Relaxed structures from a DFT study of BN adsorbed on Si-terminated IrSi(011) (axes b < a < c)

They can include metastable forms and reference structures, such as a clean host or a free molecule. Learned potentials proposed many of the starting structures, and made any amorphous part.

A slab (BIr48NSi48), relaxed in rev-vdW-DF2 with the first 48 atoms held:
98
Lattice="13.176 0 0 -5.5698 11.9409 0 0 0 22.5" pbc="T T F"
Si 6.923 2.416 6
Si -0.296 2.818 6
Si 2.237 5.401 6
Si 8.194 5.803 6
Si -2.449 8.386 6
Si 3.507 8.788 6
Si 6.04 11.371 6
Si -1.179 11.774 6
Ir 0.398 0.6 6.788
Ir 4.62 2.107 6.788
Ir 8.888 3.585 6.788
Ir -0.066 5.092 6.788
Ir 4.201 6.571 6.788
Ir 8.423 8.078 6.788
Ir -0.485 9.556 6.788
Ir 3.737 11.063 6.788
Ir 6.696 0.194 7.05
Ir 10.963 1.672 7.05
Ir 2.009 3.179 7.05
Ir 6.277 4.657 7.05
Ir -2.677 6.164 7.05
Ir 1.59 7.643 7.05
Ir 5.812 9.15 7.05
Ir -3.096 10.628 7.05
Si 2.703 0.961 7.837
Si 8.66 1.364 7.837
Si 11.193 3.947 7.837
Si 3.973 4.349 7.837
Si 6.506 6.932 7.837
Si -0.713 7.334 7.837
Si 1.82 9.917 7.837
Si 7.777 10.319 7.837
Si 12.434 0.724 8.916
Si 5.215 1.126 8.916
Si 7.747 3.709 8.916
Si 0.528 4.111 8.916
Si 3.061 6.694 8.916
Si 9.018 7.096 8.916
Si -1.625 9.68 8.916
Si 4.331 10.082 8.916
Ir 10.131 0.415 9.704
Ir 1.222 1.894 9.704
Ir 5.444 3.401 9.704
Ir 9.712 4.879 9.704
Ir 0.758 6.386 9.704
Ir 5.025 7.864 9.704
Ir -3.929 9.371 9.704
Ir 0.339 10.849 9.704
Ir 7.537 1.515 9.932
Ir -1.371 2.983 9.909
Ir 2.832 4.485 9.921
Ir -1.847 7.475 9.917
Ir 2.432 8.962 9.918
Ir 6.64 10.463 9.92
Ir -2.257 11.936 9.913
Ir 7.12 5.974 9.956
Si 9.503 2.666 10.749
Si 4.822 5.644 10.709
Si 0.132 8.63 10.745
Si 3.487 2.283 10.766
Si -1.172 5.26 10.758
Si 7.308 8.265 10.76
Si 2.621 11.235 10.765
Si -4.547 11.614 10.751
Si 6.132 2.499 11.84
Si 0.135 2.178 11.889
Si 8.639 5.156 11.874
Si 1.468 5.491 11.894
Si 3.938 8.133 11.881
Si -3.22 8.502 11.886
Si -0.757 11.125 11.884
Si 5.262 11.475 11.885
Ir 10.956 1.904 12.546
Ir 6.86 0.31 12.616
Ir 6.354 4.839 12.571
Ir -2.515 6.281 12.613
Ir 1.632 7.841 12.574
Ir 5.969 9.27 12.632
Ir -3.069 10.837 12.614
Ir 2.176 3.291 12.673
Ir 3.725 5.846 12.748
Ir 4.211 1.376 12.787
Ir -0.48 4.357 12.833
Ir 8.013 7.348 12.808
Ir -0.983 8.874 12.812
Ir 3.328 10.323 12.833
Ir 7.489 11.87 12.798
Ir 8.367 2.895 13.086
Si 9.122 0.658 13.448
Si 1.867 1.079 13.432
Si -0.249 6.646 13.418
Si 5.657 7.047 13.424
Si 8.23 9.628 13.418
Si 0.991 10.031 13.424
Si 10.387 4.078 13.467
Si 4.398 3.639 13.617
B 6.907 3.425 14.356
N 5.71 3.871 14.758

A slab (BIr48NSi48), relaxed in rev-vdW-DF2 with the first 48 atoms held:
98
Lattice="13.176 0 0 -5.5698 11.9409 0 0 0 22.5" pbc="T T F"
Si 6.923 2.416 6
Si -0.296 2.818 6
Si 2.237 5.401 6
Si 8.194 5.803 6
Si -2.449 8.386 6
Si 3.507 8.788 6
Si 6.04 11.371 6
Si -1.179 11.774 6
Ir 0.398 0.6 6.788
Ir 4.62 2.107 6.788
Ir 8.888 3.585 6.788
Ir -0.066 5.092 6.788
Ir 4.201 6.571 6.788
Ir 8.423 8.078 6.788
Ir -0.485 9.556 6.788
Ir 3.737 11.063 6.788
Ir 6.696 0.194 7.05
Ir 10.963 1.672 7.05
Ir 2.009 3.179 7.05
Ir 6.277 4.657 7.05
Ir -2.677 6.164 7.05
Ir 1.59 7.643 7.05
Ir 5.812 9.15 7.05
Ir -3.096 10.628 7.05
Si 2.703 0.961 7.837
Si 8.66 1.364 7.837
Si 11.193 3.947 7.837
Si 3.973 4.349 7.837
Si 6.506 6.932 7.837
Si -0.713 7.334 7.837
Si 1.82 9.917 7.837
Si 7.777 10.319 7.837
Si 12.434 0.724 8.916
Si 5.215 1.126 8.916
Si 7.747 3.709 8.916
Si 0.528 4.111 8.916
Si 3.061 6.694 8.916
Si 9.018 7.096 8.916
Si -1.625 9.68 8.916
Si 4.331 10.082 8.916
Ir 10.131 0.415 9.704
Ir 1.222 1.894 9.704
Ir 5.444 3.401 9.704
Ir 9.712 4.879 9.704
Ir 0.758 6.386 9.704
Ir 5.025 7.864 9.704
Ir -3.929 9.371 9.704
Ir 0.339 10.849 9.704
Ir 7.516 1.497 9.906
Ir -1.376 2.977 9.934
Ir 2.836 4.487 9.913
Ir 7.113 5.958 9.91
Ir -1.853 7.473 9.912
Ir 2.423 8.938 9.906
Ir 6.639 10.467 9.909
Ir -2.264 11.932 9.912
Si 3.508 2.273 10.749
Si 9.504 2.643 10.72
Si -1.179 5.268 10.735
Si 4.816 5.634 10.74
Si 7.318 8.243 10.726
Si 0.129 8.622 10.744
Si 2.626 11.233 10.725
Si -4.562 11.608 10.746
Si 0.144 2.148 11.864
Si 6.132 2.484 11.875
Si 8.594 5.107 11.879
Si 1.453 5.481 11.885
Si 3.897 8.093 11.877
Si -3.242 8.462 11.881
Si -0.795 11.089 11.884
Si 5.195 11.477 11.9
Ir 5.954 9.242 12.539
Ir 6.827 0.262 12.572
Ir 11.061 1.826 12.637
Ir 2.165 3.276 12.612
Ir 6.297 4.824 12.569
Ir -2.544 6.243 12.59
Ir 1.593 7.813 12.59
Ir -3.094 10.801 12.584
Ir 3.291 10.284 12.741
Ir 4.191 1.345 12.81
Ir 8.381 2.816 12.753
Ir -0.495 4.338 12.781
Ir 3.692 5.862 12.808
Ir 7.988 7.31 12.789
Ir -1.012 8.842 12.8
Ir 7.495 11.831 12.824
Si 1.865 1.052 13.428
Si 4.424 3.625 13.419
Si 10.321 4.027 13.397
Si -0.284 6.603 13.413
Si 5.665 7.029 13.405
Si 8.198 9.589 13.405
Si 0.965 10.003 13.418
Si 8.916 0.563 13.73
B 10.741 1.187 14.51
N 9.781 0.651 15.245

A slab (BIr48NSi48), relaxed in rev-vdW-DF2 with the first 48 atoms held:
98
Lattice="13.176 0 0 -5.5698 11.9409 0 0 0 22.5" pbc="T T F"
Si 6.923 2.416 6
Si -0.296 2.818 6
Si 2.237 5.401 6
Si 8.194 5.803 6
Si -2.449 8.386 6
Si 3.507 8.788 6
Si 6.04 11.371 6
Si -1.179 11.774 6
Ir 0.398 0.6 6.788
Ir 4.62 2.107 6.788
Ir 8.888 3.585 6.788
Ir -0.066 5.092 6.788
Ir 4.201 6.571 6.788
Ir 8.423 8.078 6.788
Ir -0.485 9.556 6.788
Ir 3.737 11.063 6.788
Ir 6.696 0.194 7.05
Ir 10.963 1.672 7.05
Ir 2.009 3.179 7.05
Ir 6.277 4.657 7.05
Ir -2.677 6.164 7.05
Ir 1.59 7.643 7.05
Ir 5.812 9.15 7.05
Ir -3.096 10.628 7.05
Si 2.703 0.961 7.837
Si 8.66 1.364 7.837
Si 11.193 3.947 7.837
Si 3.973 4.349 7.837
Si 6.506 6.932 7.837
Si -0.713 7.334 7.837
Si 1.82 9.917 7.837
Si 7.777 10.319 7.837
Si 12.434 0.724 8.916
Si 5.215 1.126 8.916
Si 7.747 3.709 8.916
Si 0.528 4.111 8.916
Si 3.061 6.694 8.916
Si 9.018 7.096 8.916
Si -1.625 9.68 8.916
Si 4.331 10.082 8.916
Ir 10.131 0.415 9.704
Ir 1.222 1.894 9.704
Ir 5.444 3.401 9.704
Ir 9.712 4.879 9.704
Ir 0.758 6.386 9.704
Ir 5.025 7.864 9.704
Ir -3.929 9.371 9.704
Ir 0.339 10.849 9.704
Ir 7.516 1.495 9.907
Ir 2.836 4.483 9.903
Ir 7.112 5.962 9.912
Ir -1.854 7.468 9.918
Ir 2.428 8.947 9.917
Ir -2.242 11.939 9.903
Ir 11.776 2.958 9.966
Ir 6.678 10.514 10.003
Si 9.477 2.652 10.723
Si -1.183 5.261 10.747
Si 4.818 5.626 10.737
Si 7.32 8.239 10.735
Si 0.13 8.622 10.732
Si 2.611 11.233 10.733
Si -4.489 11.627 10.702
Si 3.52 2.27 10.76
Si 0.1 2.125 11.824
Si 6.137 2.469 11.894
Si 8.602 5.1 11.874
Si 1.436 5.444 11.883
Si 3.888 8.076 11.885
Si -3.252 8.445 11.879
Si -0.805 11.08 11.888
Si 5.173 11.456 11.86
Ir 6.825 0.262 12.596
Ir 2.151 3.229 12.569
Ir 6.294 4.799 12.568
Ir -2.534 6.242 12.61
Ir 1.587 7.791 12.571
Ir 5.928 9.181 12.559
Ir -3.133 10.798 12.55
Ir 7.394 11.718 12.704
Ir 4.175 1.315 12.83
Ir 8.414 2.839 12.805
Ir -0.504 4.306 12.789
Ir 3.675 5.826 12.791
Ir 7.991 7.284 12.787
Ir -1.018 8.825 12.78
Ir 3.287 10.283 12.782
Ir 11.059 1.803 12.969
Si 4.402 3.599 13.417
Si -0.277 6.58 13.419
Si 5.648 6.992 13.408
Si 8.212 9.549 13.444
Si 0.948 9.983 13.408
Si 9.048 0.599 13.483
Si 10.325 4.066 13.457
Si 1.864 1.022 13.561
B 12.474 1.353 14.289
N 0.498 0.864 14.665
